Relaxed structures: I4/mcm Co2B(101) on Im-3m Nb(100)

4 cells of Co2B(101) on 6 of Nb(100), with [10-1] along [001]; the film is strained by +1.5% and +0.6% in the plane and −1.1% along its normal. The learned potential PET-MAD placed the film on the substrate, for up to three pairs of terminations. DFT then relaxed up to 6 Å on each side of the interface, with the rest of the substrate held and the rest of the film rigid, and the same atoms of each slab alone.

The strained slab of I4/mcm Co2B(101) alone (28 B and 56 Co atoms), relaxed in r2SCAN+rVV10:
84
Lattice="6.5885 0 0 0 9.8827 0 0 0 24" pbc="T T F"
Co 1.804 1.481 7.024
Co 5.098 3.952 7.024
Co 1.804 6.422 7.024
Co 5.098 8.893 7.024
B 6.51 0.603 7.313
B 3.215 3.073 7.313
B 6.51 5.544 7.313
B 3.215 8.015 7.313
Co 4.497 1.438 7.465
Co 1.202 3.908 7.465
Co 4.497 6.379 7.465
Co 1.202 8.85 7.465
Co 6.484 2.252 8.523
Co 3.19 4.723 8.523
Co 6.484 7.193 8.523
Co 3.19 9.664 8.523
B 1.231 0.604 8.792
B 4.525 3.074 8.792
B 1.231 5.545 8.792
B 4.525 8.016 8.792
Co 2.581 2.259 9.104
Co 5.875 4.73 9.104
Co 2.581 7.201 9.104
Co 5.875 9.671 9.104
Co 4.602 1.441 10.147
Co 1.308 3.912 10.147
Co 4.602 6.383 10.147
Co 1.308 8.853 10.147
B 2.655 0.6 10.402
B 5.949 3.071 10.402
B 2.655 5.542 10.402
B 5.949 8.012 10.402
Co 0.699 1.445 10.666
Co 3.993 3.916 10.666
Co 0.699 6.386 10.666
Co 3.993 8.857 10.666
Co 2.723 2.247 11.741
Co 6.017 4.717 11.741
Co 2.723 7.188 11.741
Co 6.017 9.659 11.741
B 4.062 0.608 12
B 0.768 3.079 12
B 4.062 5.55 12
B 0.768 8.02 12
Co 5.401 2.247 12.259
Co 2.107 4.717 12.259
Co 5.401 7.188 12.259
Co 2.107 9.659 12.259
Co 0.836 1.441 13.329
Co 4.13 3.911 13.329
Co 0.836 6.382 13.329
Co 4.13 8.853 13.329
B 5.469 0.608 13.588
B 2.175 3.079 13.588
B 5.469 5.55 13.588
B 2.175 8.02 13.588
Co 3.514 1.441 13.847
Co 0.22 3.911 13.847
Co 3.514 6.382 13.847
Co 0.22 8.853 13.847
Co 5.537 2.247 14.917
Co 2.243 4.717 14.917
Co 5.537 7.188 14.917
Co 2.243 9.659 14.917
B 0.288 0.608 15.176
B 3.582 3.079 15.176
B 0.288 5.55 15.176
B 3.582 8.02 15.176
Co 1.627 2.247 15.435
Co 4.922 4.717 15.435
Co 1.627 7.188 15.435
Co 4.922 9.659 15.435
Co 3.65 1.441 16.505
Co 0.356 3.911 16.505
Co 3.65 6.382 16.505
Co 0.356 8.853 16.505
B 1.696 0.608 16.764
B 4.99 3.079 16.764
B 1.696 5.55 16.764
B 4.99 8.02 16.764
Co 6.329 1.441 17.023
Co 3.035 3.911 17.023
Co 6.329 6.382 17.023
Co 3.035 8.853 17.023
